Relaxed structures from a DFT study of the Σ79 (11 1 6)[11-2] symmetric tilt grain boundary in bcc Mo

They can include metastable forms and reference structures, such as a clean host or a free molecule. Learned potentials proposed many of the starting structures, and made any amorphous part.

One form of the boundary (Mo98), relaxed in r2SCAN:
98
Lattice="7.7178 0 0 1.2863 8.0843 0 0 0 25.117" pbc="T T T"
Mo 5.374 6.078 0.135
Mo 5.366 0.856 0.372
Mo 6.644 3.722 0.612
Mo 7.923 6.587 0.866
Mo 7.931 1.357 1.105
Mo 1.498 4.232 1.343
Mo 2.822 7.078 1.64
Mo 2.819 1.861 1.851
Mo 4.11 4.755 2.155
Mo 5.354 7.609 2.432
Mo 5.355 2.401 2.645
Mo 6.605 5.269 2.891
Mo 6.639 0.018 3.096
Mo 7.936 2.902 3.29
Mo 1.558 5.803 3.545
Mo 1.52 0.479 3.84
Mo 2.784 3.324 3.992
Mo 4.067 6.294 4.668
Mo 4.108 1.115 4.807
Mo 5.392 3.986 5.031
Mo 6.785 1.571 5.197
Mo 6.688 6.877 5.151
Mo 8.097 4.569 5.372
Mo 1.765 6.829 6.182
Mo 1.56 1.165 6.291
Mo 2.647 3.758 6.377
Mo 7.483 3.114 7.211
Mo 6.248 0.277 7.264
Mo 6.179 5.549 7.395
Mo 4.863 2.637 7.579
Mo 4.863 7.921 7.722
Mo 3.674 5.19 8.147
Mo 2.371 2.245 8.553
Mo 2.368 7.506 8.676
Mo 1.068 4.645 8.879
Mo 7.488 1.683 9.262
Mo 7.465 6.903 9.409
Mo 6.18 4.059 9.688
Mo 4.901 1.182 9.922
Mo 4.908 6.423 10.153
Mo 3.644 3.56 10.416
Mo 2.36 0.676 10.68
Mo 2.346 5.903 10.91
Mo 1.055 3.061 11.195
Mo 7.481 0.174 11.45
Mo 7.486 5.397 11.663
Mo 6.19 2.532 11.94
Mo 6.201 7.74 12.173
Mo 4.918 4.88 12.433
Mo 3.63 2.007 12.693
Mo 3.638 7.229 12.93
Mo 2.36 4.363 13.171
Mo 1.081 1.497 13.425
Mo 1.073 6.727 13.663
Mo 7.506 3.852 13.902
Mo 6.182 1.006 14.199
Mo 6.185 6.223 14.41
Mo 4.894 3.329 14.714
Mo 3.65 0.475 14.99
Mo 3.649 5.683 15.204
Mo 2.399 2.815 15.45
Mo 2.365 8.067 15.655
Mo 1.068 5.183 15.849
Mo 7.446 2.281 16.103
Mo 7.484 7.605 16.398
Mo 6.22 4.76 16.551
Mo 4.937 1.79 17.227
Mo 4.896 6.97 17.365
Mo 3.612 4.098 17.59
Mo 2.316 1.207 17.709
Mo 2.219 6.514 17.756
Mo 0.907 3.515 17.931
Mo 7.239 1.255 18.741
Mo 7.444 6.919 18.85
Mo 6.357 4.326 18.936
Mo 1.521 4.971 19.77
Mo 2.756 7.808 19.823
Mo 2.825 2.535 19.954
Mo 4.141 5.447 20.137
Mo 4.141 0.163 20.281
Mo 5.33 2.894 20.705
Mo 6.634 5.839 21.111
Mo 6.636 0.578 21.235
Mo 7.936 3.439 21.438
Mo 1.516 6.402 21.821
Mo 1.539 1.181 21.967
Mo 2.824 4.026 22.247
Mo 4.103 6.902 22.481
Mo 4.096 1.661 22.711
Mo 5.361 4.524 22.974
Mo 6.644 7.408 23.238
Mo 6.659 2.182 23.468
Mo 7.949 5.023 23.753
Mo 1.523 7.91 24.008
Mo 1.518 2.687 24.221
Mo 2.814 5.553 24.499
Mo 2.803 0.344 24.731
Mo 4.086 3.204 24.991

One form of the boundary (Mo100), relaxed in r2SCAN:
100
Lattice="7.7178 0 0 1.2863 8.0843 0 0 0 25.6597" pbc="T T T"
Mo 6.416 0.274 0.132
Mo 7.691 3.134 0.378
Mo 1.266 6.008 0.62
Mo 1.26 0.791 0.89
Mo 2.546 3.655 1.124
Mo 3.823 6.527 1.376
Mo 3.834 1.291 1.634
Mo 5.106 4.163 1.858
Mo 6.396 7.038 2.111
Mo 6.419 1.772 2.418
Mo 7.715 4.637 2.592
Mo 1.282 7.567 2.913
Mo 1.243 2.343 3.189
Mo 2.531 5.221 3.353
Mo 3.832 8.08 3.659
Mo 3.825 2.816 3.809
Mo 5.137 5.748 4.05
Mo 5.138 0.407 4.49
Mo 6.399 3.243 4.564
Mo 7.697 6.066 4.661
Mo 7.728 1.115 5.37
Mo 2.697 1.635 5.804
Mo 3.932 4.473 5.788
Mo 2.639 6.907 5.754
Mo 1.294 4.037 6.011
Mo 7.777 6.873 6.904
Mo 6.543 3.953 6.981
Mo 5.228 1.139 7.093
Mo 5.194 6.237 7.408
Mo 3.852 3.238 7.87
Mo 2.568 0.379 7.976
Mo 2.579 5.63 8.191
Mo 1.253 2.761 8.384
Mo 1.319 8.061 8.705
Mo 7.77 5.157 8.957
Mo 6.468 2.306 9.189
Mo 6.433 7.537 9.457
Mo 5.171 4.681 9.708
Mo 3.875 1.766 9.973
Mo 3.882 6.986 10.197
Mo 2.583 4.136 10.46
Mo 1.301 1.262 10.704
Mo 1.3 6.486 10.951
Mo 7.739 3.616 11.194
Mo 6.447 0.752 11.452
Mo 6.457 5.977 11.708
Mo 5.17 3.106 11.957
Mo 3.882 0.234 12.213
Mo 3.872 5.467 12.457
Mo 2.592 2.591 12.709
Mo 2.588 7.811 12.962
Mo 1.313 4.95 13.207
Mo 7.738 2.076 13.45
Mo 7.744 7.294 13.72
Mo 6.458 4.429 13.954
Mo 5.181 1.557 14.206
Mo 5.17 6.793 14.464
Mo 3.898 3.921 14.688
Mo 2.608 1.047 14.941
Mo 2.585 6.313 15.248
Mo 1.289 3.447 15.421
Mo 7.722 0.517 15.743
Mo 7.761 5.741 16.019
Mo 6.473 2.863 16.183
Mo 5.172 0.004 16.488
Mo 5.179 5.268 16.639
Mo 3.867 2.336 16.88
Mo 3.866 7.677 17.32
Mo 2.605 4.842 17.394
Mo 1.307 2.018 17.491
Mo 1.276 6.97 18.2
Mo 6.365 1.178 18.584
Mo 5.072 3.612 18.618
Mo 6.307 6.45 18.633
Mo 7.71 4.048 18.841
Mo 1.227 1.212 19.734
Mo 2.461 4.131 19.811
Mo 3.776 6.945 19.923
Mo 3.81 1.847 20.238
Mo 5.152 4.846 20.7
Mo 6.436 7.705 20.806
Mo 6.425 2.454 21.021
Mo 7.751 5.323 21.214
Mo 7.685 0.023 21.535
Mo 1.234 2.927 21.786
Mo 2.536 5.778 22.019
Mo 2.571 0.547 22.287
Mo 3.833 3.404 22.538
Mo 5.129 6.318 22.803
Mo 5.122 1.098 23.027
Mo 6.421 3.948 23.29
Mo 7.703 6.822 23.534
Mo 7.704 1.598 23.78
Mo 1.265 4.468 24.024
Mo 2.557 7.332 24.282
Mo 2.547 2.107 24.538
Mo 3.834 4.979 24.787
Mo 5.122 7.85 25.043
Mo 5.132 2.617 25.287
Mo 6.412 5.494 25.539

One form of the boundary (Mo100), relaxed in r2SCAN:
100
Lattice="7.7178 0 0 1.2863 8.0843 0 0 0 25.6412" pbc="T T T"
Mo 6.94 6.176 0.14
Mo 6.939 0.966 0.385
Mo 8.228 3.832 0.638
Mo 1.802 6.686 0.88
Mo 1.8 1.478 1.132
Mo 3.09 4.342 1.388
Mo 4.379 7.203 1.636
Mo 4.377 1.998 1.883
Mo 5.656 4.858 2.161
Mo 6.936 7.724 2.385
Mo 6.933 2.508 2.633
Mo 8.224 5.353 2.897
Mo 0.505 0.134 3.111
Mo 1.794 3.014 3.366
Mo 3.096 5.824 3.644
Mo 3.102 0.605 3.835
Mo 4.379 3.541 4.173
Mo 5.632 6.418 4.496
Mo 5.642 1.228 4.632
Mo 6.928 4.094 4.925
Mo 8.24 6.913 5.031
Mo 0.553 1.754 5.271
Mo 1.894 4.441 5.78
Mo 3.142 7.169 5.841
Mo 3.089 1.947 5.927
Mo 7.189 0.46 7.026
Mo 5.873 2.918 7.06
Mo 7.294 5.689 7.057
Mo 4.599 0.064 7.285
Mo 4.643 5.395 7.404
Mo 3.381 2.776 8.151
Mo 3.397 7.989 8.22
Mo 2.114 5.125 8.347
Mo 0.781 2.186 8.642
Mo 8.468 7.269 9.1
Mo 7.18 4.406 9.215
Mo 5.894 1.573 9.456
Mo 5.877 6.792 9.65
Mo 4.649 3.98 9.959
Mo 3.362 1.088 10.211
Mo 3.367 6.315 10.415
Mo 2.038 3.465 10.708
Mo 0.769 0.61 10.95
Mo 8.484 5.789 11.217
Mo 7.204 2.922 11.447
Mo 5.905 0.072 11.713
Mo 5.914 5.284 11.953
Mo 4.623 2.419 12.208
Mo 4.627 7.629 12.443
Mo 3.341 4.769 12.7
Mo 2.064 1.908 12.961
Mo 2.065 7.118 13.205
Mo 0.776 4.252 13.459
Mo 7.202 1.398 13.701
Mo 7.204 6.607 13.953
Mo 5.914 3.742 14.208
Mo 4.626 0.882 14.456
Mo 4.627 6.086 14.704
Mo 3.348 3.227 14.982
Mo 2.069 0.36 15.206
Mo 2.071 5.577 15.454
Mo 0.78 2.731 15.717
Mo 8.499 7.951 15.932
Mo 7.21 5.07 16.186
Mo 5.908 2.26 16.464
Mo 5.903 7.479 16.655
Mo 4.625 4.543 16.994
Mo 3.372 1.667 17.317
Mo 3.362 6.856 17.452
Mo 2.076 3.99 17.746
Mo 0.764 1.171 17.852
Mo 8.451 6.33 18.092
Mo 7.11 3.643 18.601
Mo 5.862 0.915 18.662
Mo 5.915 6.137 18.747
Mo 1.815 7.624 19.846
Mo 1.71 2.395 19.877
Mo 3.131 5.166 19.881
Mo 4.405 8.021 20.106
Mo 4.361 2.689 20.225
Mo 5.607 0.095 21.041
Mo 5.623 5.309 20.971
Mo 6.891 2.96 21.167
Mo 8.223 5.898 21.462
Mo 0.536 0.815 21.921
Mo 1.824 3.678 22.036
Mo 3.111 6.511 22.277
Mo 3.127 1.293 22.471
Mo 4.355 4.104 22.779
Mo 5.643 6.996 23.031
Mo 5.638 1.769 23.236
Mo 6.966 4.619 23.528
Mo 8.235 7.475 23.771
Mo 0.52 2.295 24.038
Mo 1.801 5.163 24.268
Mo 3.099 8.012 24.534
Mo 3.091 2.8 24.773
Mo 4.381 5.666 25.029
Mo 4.377 0.455 25.264
Mo 5.663 3.316 25.521

One form of the boundary (Mo202), relaxed in r2SCAN:
202
Lattice="9.0041 8.0843 0 -6.4315 8.0843 0 0 0 25.887" pbc="T T T"
Mo 0.179 3.16 0.192
Mo 1.46 11.248 0.177
Mo 1.466 6.034 0.417
Mo 2.74 14.119 0.44
Mo -4.987 8.906 0.682
Mo 2.758 8.892 0.689
Mo 2.741 3.683 0.924
Mo 4.033 11.759 0.945
Mo 4.038 6.544 1.197
Mo -3.703 6.557 1.171
Mo -2.419 9.417 1.402
Mo 5.312 9.397 1.458
Mo -2.41 4.175 1.671
Mo -1.12 12.28 1.679
Mo -1.123 7.064 1.866
Mo 6.586 7.054 1.95
Mo -1.108 1.802 2.247
Mo 0.195 9.914 2.163
Mo 0.181 4.675 2.405
Mo 1.479 12.761 2.413
Mo 1.486 7.578 2.678
Mo 2.756 15.67 2.743
Mo 1.432 2.354 2.993
Mo 2.741 10.432 2.967
Mo 2.739 5.225 3.171
Mo 4.02 13.308 3.184
Mo -3.752 8.115 3.428
Mo 4.019 8.071 3.496
Mo -2.418 10.937 3.63
Mo 5.32 10.91 3.661
Mo -2.408 5.751 3.819
Mo 5.331 5.752 3.946
Mo -1.061 8.654 4.048
Mo 6.605 8.534 4.299
Mo -1.11 3.3 4.434
Mo 0.193 11.378 4.382
Mo 0.165 6.173 4.492
Mo 1.482 14.172 4.53
Mo 0.109 1.043 5.224
Mo 1.444 9.112 5.172
Mo 2.805 11.977 5.347
Mo 1.425 3.942 5.367
Mo 2.74 6.843 5.546
Mo -4.967 6.842 5.606
Mo 4.069 9.68 5.641
Mo 4.099 4.414 5.685
Mo -3.665 9.729 5.665
Mo 5.455 12.54 5.697
Mo -2.208 7.455 5.878
Mo -0.835 9.679 6.665
Mo 7.588 6.911 6.773
Mo 0.163 12.187 6.787
Mo -1.16 3.826 6.904
Mo 0.079 6.578 6.851
Mo 6.422 9.259 6.975
Mo 5.05 6.296 7.346
Mo -2.793 5.978 7.691
Mo 3.649 8.445 7.836
Mo -2.72 11.265 7.763
Mo 4.913 11.294 7.763
Mo -4.078 8.445 7.902
Mo 2.418 5.57 8.034
Mo 3.588 13.63 8.053
Mo 2.285 10.824 8.18
Mo 1.082 2.741 8.253
Mo 8.872 8.045 8.593
Mo 1.105 8.073 8.576
Mo 1.135 13.274 8.93
Mo -0.138 5.11 8.979
Mo -1.433 2.271 9.129
Mo -0.167 10.417 9.131
Mo -1.454 7.529 9.337
Mo 6.236 7.538 9.361
Mo 4.99 4.661 9.595
Mo -2.753 4.567 9.734
Mo -2.758 9.813 9.879
Mo 4.947 9.812 9.867
Mo 3.672 6.964 10.078
Mo -4.062 6.955 10.157
Mo 2.402 4.101 10.361
Mo 3.65 12.178 10.374
Mo 1.103 1.24 10.625
Mo 2.384 9.326 10.584
Mo 1.117 6.462 10.853
Mo 2.395 14.55 10.865
Mo -0.163 3.581 11.133
Mo 1.107 11.68 11.101
Mo -0.184 8.814 11.364
Mo 7.547 8.8 11.363
Mo 6.247 5.957 11.62
Mo -1.46 5.966 11.65
Mo -1.467 11.169 11.876
Mo 6.259 11.153 11.898
Mo -2.748 8.301 12.127
Mo 4.967 8.294 12.11
Mo 3.682 5.434 12.345
Mo -4.053 5.446 12.404
Mo 2.401 2.562 12.622
Mo 3.672 10.65 12.6
Mo 2.395 7.786 12.847
Mo -5.319 7.789 12.905
Mo 1.112 4.921 13.12
Mo 2.394 13.009 13.136
Mo -0.167 2.049 13.383
Mo 1.107 10.135 13.36
Mo -0.186 7.277 13.633
Mo 7.56 7.262 13.626
Mo -1.46 4.41 13.888
Mo -0.169 12.485 13.868
Mo -1.466 9.625 14.141
Mo 6.276 9.612 14.114
Mo 4.991 6.752 14.346
Mo -2.739 6.772 14.401
Mo 3.693 3.889 14.622
Mo 4.983 11.994 14.614
Mo 3.696 9.104 14.809
Mo -4.014 9.114 14.894
Mo 2.377 6.255 15.107
Mo 3.681 14.367 15.191
Mo 2.392 11.493 15.348
Mo 1.093 3.407 15.356
Mo 1.087 8.59 15.622
Mo -0.183 0.498 15.686
Mo -0.168 5.737 15.911
Mo 1.141 13.815 15.937
Mo -1.447 2.861 16.127
Mo -0.166 10.943 16.114
Mo -1.447 8.098 16.439
Mo 6.324 8.054 16.371
Mo 4.991 5.231 16.573
Mo -2.747 5.259 16.604
Mo 4.981 10.417 16.762
Mo -2.758 10.417 16.89
Mo 3.634 7.515 16.992
Mo -4.032 7.634 17.242
Mo 2.38 4.791 17.325
Mo 2.407 9.995 17.435
Mo 3.683 12.869 17.377
Mo 1.09 1.997 17.474
Mo 1.129 7.057 18.116
Mo 2.464 15.126 18.168
Mo -0.233 4.192 18.29
Mo 1.147 12.226 18.31
Mo -0.167 9.326 18.489
Mo 7.539 9.327 18.549
Mo -2.882 3.628 18.64
Mo 6.237 6.439 18.609
Mo -1.496 6.488 18.584
Mo -1.526 11.755 18.629
Mo 4.781 8.714 18.821
Mo 3.407 6.49 19.609
Mo 2.41 3.981 19.73
Mo -5.015 9.258 19.716
Mo 2.494 9.591 19.794
Mo 3.732 12.343 19.848
Mo -3.85 6.91 19.918
Mo -2.477 9.873 20.29
Mo 5.366 10.191 20.634
Mo -2.34 4.875 20.707
Mo 5.292 4.904 20.706
Mo -1.076 7.724 20.78
Mo 6.651 7.723 20.845
Mo -1.015 2.539 20.997
Mo 0.155 10.599 20.978
Mo 0.288 5.345 21.124
Mo 1.491 13.427 21.197
Mo -6.3 8.123 21.536
Mo 1.467 8.096 21.52
Mo 1.438 2.895 21.874
Mo 2.711 11.058 21.923
Mo 2.74 5.752 22.074
Mo 4.006 13.898 22.073
Mo -3.664 8.631 22.304
Mo 4.027 8.639 22.281
Mo -2.417 11.508 22.539
Mo 5.326 11.601 22.678
Mo -2.374 6.356 22.811
Mo 5.33 6.355 22.823
Mo -1.099 9.204 23.022
Mo 6.635 9.213 23.101
Mo -1.077 3.99 23.318
Mo 0.171 12.068 23.304
Mo 0.189 6.842 23.528
Mo 1.469 14.928 23.568
Mo 0.178 1.619 23.809
Mo 1.456 9.707 23.796
Mo 1.465 4.489 24.045
Mo 2.735 12.588 24.076
Mo -4.974 7.368 24.307
Mo 2.757 7.355 24.308
Mo -3.674 10.211 24.563
Mo 4.033 10.203 24.594
Mo -3.687 5.015 24.841
Mo 4.04 5 24.819
Mo -2.395 7.874 25.053
Mo 5.321 7.868 25.07
Mo -1.109 10.735 25.289
Mo 6.625 10.722 25.348
Mo -1.1 5.518 25.544
Mo 0.171 13.607 25.565
Mo 0.178 8.383 25.791
Mo 7.892 8.379 25.848

The cleaved cell (Mo100), relaxed in r2SCAN:
100
Lattice="7.7178 0 0 1.2863 8.0843 0 0 0 38.6597" pbc="T T F"
Mo 7.669 6.731 7.004
Mo 6.288 3.874 7.196
Mo 5.178 0.906 7.447
Mo 5.223 6.135 7.607
Mo 3.942 3.329 7.841
Mo 2.647 0.432 8.113
Mo 2.654 5.633 8.323
Mo 1.366 2.768 8.58
Mo 1.31 8.014 8.745
Mo 7.755 5.155 8.982
Mo 6.482 2.287 9.259
Mo 6.457 7.515 9.564
Mo 5.166 4.655 9.818
Mo 3.888 1.783 10.042
Mo 3.877 7.007 10.273
Mo 2.584 4.137 10.511
Mo 1.315 1.282 10.771
Mo 1.309 6.5 11.031
Mo 7.742 3.624 11.292
Mo 6.467 0.761 11.538
Mo 6.468 5.978 11.804
Mo 5.175 3.107 12.045
Mo 3.89 0.233 12.298
Mo 3.877 5.466 12.547
Mo 2.602 2.586 12.789
Mo 2.601 7.808 13.051
Mo 1.334 4.943 13.289
Mo 7.752 2.075 13.528
Mo 7.753 7.292 13.808
Mo 6.469 4.43 14.043
Mo 5.192 1.556 14.291
Mo 5.181 6.793 14.553
Mo 3.912 3.928 14.776
Mo 2.623 1.052 15.021
Mo 2.594 6.319 15.331
Mo 1.3 3.447 15.507
Mo 7.729 0.517 15.832
Mo 7.774 5.741 16.097
Mo 6.486 2.861 16.27
Mo 5.179 0.007 16.573
Mo 5.189 5.267 16.717
Mo 3.878 2.332 16.967
Mo 3.871 7.678 17.411
Mo 2.613 4.842 17.478
Mo 1.318 2.019 17.577
Mo 1.287 6.983 18.281
Mo 6.366 1.192 18.668
Mo 5.072 3.623 18.702
Mo 6.318 6.455 18.718
Mo 7.714 4.066 18.919
Mo 1.228 1.226 19.822
Mo 2.467 4.154 19.896
Mo 3.782 6.971 20.013
Mo 3.808 1.865 20.319
Mo 5.157 4.863 20.782
Mo 6.436 7.723 20.883
Mo 6.425 2.468 21.103
Mo 7.751 5.337 21.298
Mo 7.686 0.035 21.62
Mo 1.234 2.946 21.868
Mo 2.538 5.796 22.103
Mo 2.577 0.563 22.374
Mo 3.833 3.426 22.625
Mo 5.13 6.336 22.887
Mo 5.125 1.121 23.109
Mo 6.424 3.976 23.377
Mo 7.707 6.85 23.617
Mo 7.706 1.628 23.855
Mo 1.269 4.491 24.111
Mo 2.56 7.354 24.366
Mo 2.55 2.133 24.608
Mo 3.84 5 24.874
Mo 5.132 7.868 25.132
Mo 5.139 2.641 25.372
Mo 6.413 5.513 25.627
Mo 6.413 0.292 25.869
Mo 7.689 3.163 26.118
Mo 1.263 6.022 26.364
Mo 1.261 0.809 26.614
Mo 2.557 3.677 26.868
Mo 3.841 6.547 27.126
Mo 3.83 1.327 27.364
Mo 5.12 4.203 27.638
Mo 6.407 7.07 27.896
Mo 6.392 1.839 28.147
Mo 7.688 4.708 28.394
Mo 1.268 7.572 28.616
Mo 1.258 2.361 28.846
Mo 2.549 5.22 29.101
Mo 3.856 8.08 29.403
Mo 3.845 2.862 29.684
Mo 5.122 5.715 29.923
Mo 5.178 0.47 30.076
Mo 6.469 3.34 30.342
Mo 7.746 6.22 30.554
Mo 7.745 1.035 30.822
Mo 1.311 3.837 31.058
Mo 2.552 6.696 31.213
Mo 2.375 1.574 31.463
Mo 3.769 4.429 31.656

The cleaved cell (Mo100), relaxed in r2SCAN:
100
Lattice="7.7178 0 0 1.2863 8.0843 0 0 0 38.6597" pbc="T T F"
Mo 5.146 2.541 6.811
Mo 3.894 4.802 7.254
Mo 2.6 1.99 7.416
Mo 2.573 7.206 7.658
Mo 1.4 4.248 7.823
Mo 7.837 1.432 8.045
Mo 7.832 6.66 8.354
Mo 6.476 3.798 8.491
Mo 5.212 0.974 8.752
Mo 5.201 6.171 9.034
Mo 3.881 3.334 9.311
Mo 2.628 0.446 9.521
Mo 2.616 5.683 9.799
Mo 1.319 2.808 10.033
Mo 1.313 8.024 10.283
Mo 7.764 5.165 10.513
Mo 6.459 2.295 10.766
Mo 6.469 7.515 11.04
Mo 5.19 4.66 11.281
Mo 3.902 1.771 11.551
Mo 3.891 6.996 11.799
Mo 2.616 4.131 12.046
Mo 1.32 1.259 12.287
Mo 1.324 6.477 12.543
Mo 7.758 3.617 12.79
Mo 6.479 0.742 13.04
Mo 6.475 5.976 13.291
Mo 5.194 3.1 13.542
Mo 3.902 0.237 13.792
Mo 3.898 5.464 14.04
Mo 2.609 2.591 14.301
Mo 2.609 7.815 14.562
Mo 1.325 4.952 14.79
Mo 7.757 2.077 15.034
Mo 7.757 7.296 15.303
Mo 6.474 4.428 15.544
Mo 5.195 1.556 15.787
Mo 5.189 6.788 16.051
Mo 3.907 3.921 16.272
Mo 2.625 1.043 16.523
Mo 2.601 6.31 16.833
Mo 1.304 3.444 17.011
Mo 7.733 0.515 17.332
Mo 7.777 5.739 17.606
Mo 6.484 2.862 17.77
Mo 5.186 0.001 18.074
Mo 5.192 5.265 18.225
Mo 3.881 2.328 18.463
Mo 3.878 7.673 18.899
Mo 2.616 4.84 18.986
Mo 1.319 2.012 19.076
Mo 1.286 6.974 19.78
Mo 6.369 1.18 20.167
Mo 5.07 3.612 20.203
Mo 6.32 6.445 20.216
Mo 7.717 4.05 20.415
Mo 1.241 1.208 21.318
Mo 2.466 4.138 21.401
Mo 3.788 6.944 21.501
Mo 3.817 1.849 21.824
Mo 5.165 4.842 22.288
Mo 6.441 7.702 22.393
Mo 6.437 2.45 22.602
Mo 7.756 5.323 22.807
Mo 7.693 0.021 23.112
Mo 1.242 2.929 23.377
Mo 2.547 5.78 23.598
Mo 2.576 0.544 23.874
Mo 3.843 3.405 24.121
Mo 5.135 6.313 24.383
Mo 5.135 1.094 24.613
Mo 6.432 3.947 24.876
Mo 7.722 6.809 25.118
Mo 7.712 1.597 25.367
Mo 1.281 4.455 25.612
Mo 2.563 7.328 25.863
Mo 2.555 2.099 26.117
Mo 3.834 4.972 26.371
Mo 5.132 7.842 26.615
Mo 5.13 2.622 26.863
Mo 6.424 5.488 27.108
Mo 6.425 0.291 27.368
Mo 7.698 3.146 27.622
Mo 1.259 6.003 27.897
Mo 1.272 0.792 28.14
Mo 2.543 3.649 28.374
Mo 3.833 6.516 28.621
Mo 3.847 1.308 28.856
Mo 5.139 4.159 29.136
Mo 6.398 7.049 29.345
Mo 6.428 1.797 29.631
Mo 7.731 4.682 29.908
Mo 1.271 7.509 30.162
Mo 1.348 2.299 30.308
Mo 2.634 5.144 30.618
Mo 3.917 7.964 30.83
Mo 3.8 2.836 30.999
Mo 5.117 5.707 31.235
Mo 5.124 0.427 31.412
Mo 7.66 6.257 31.849
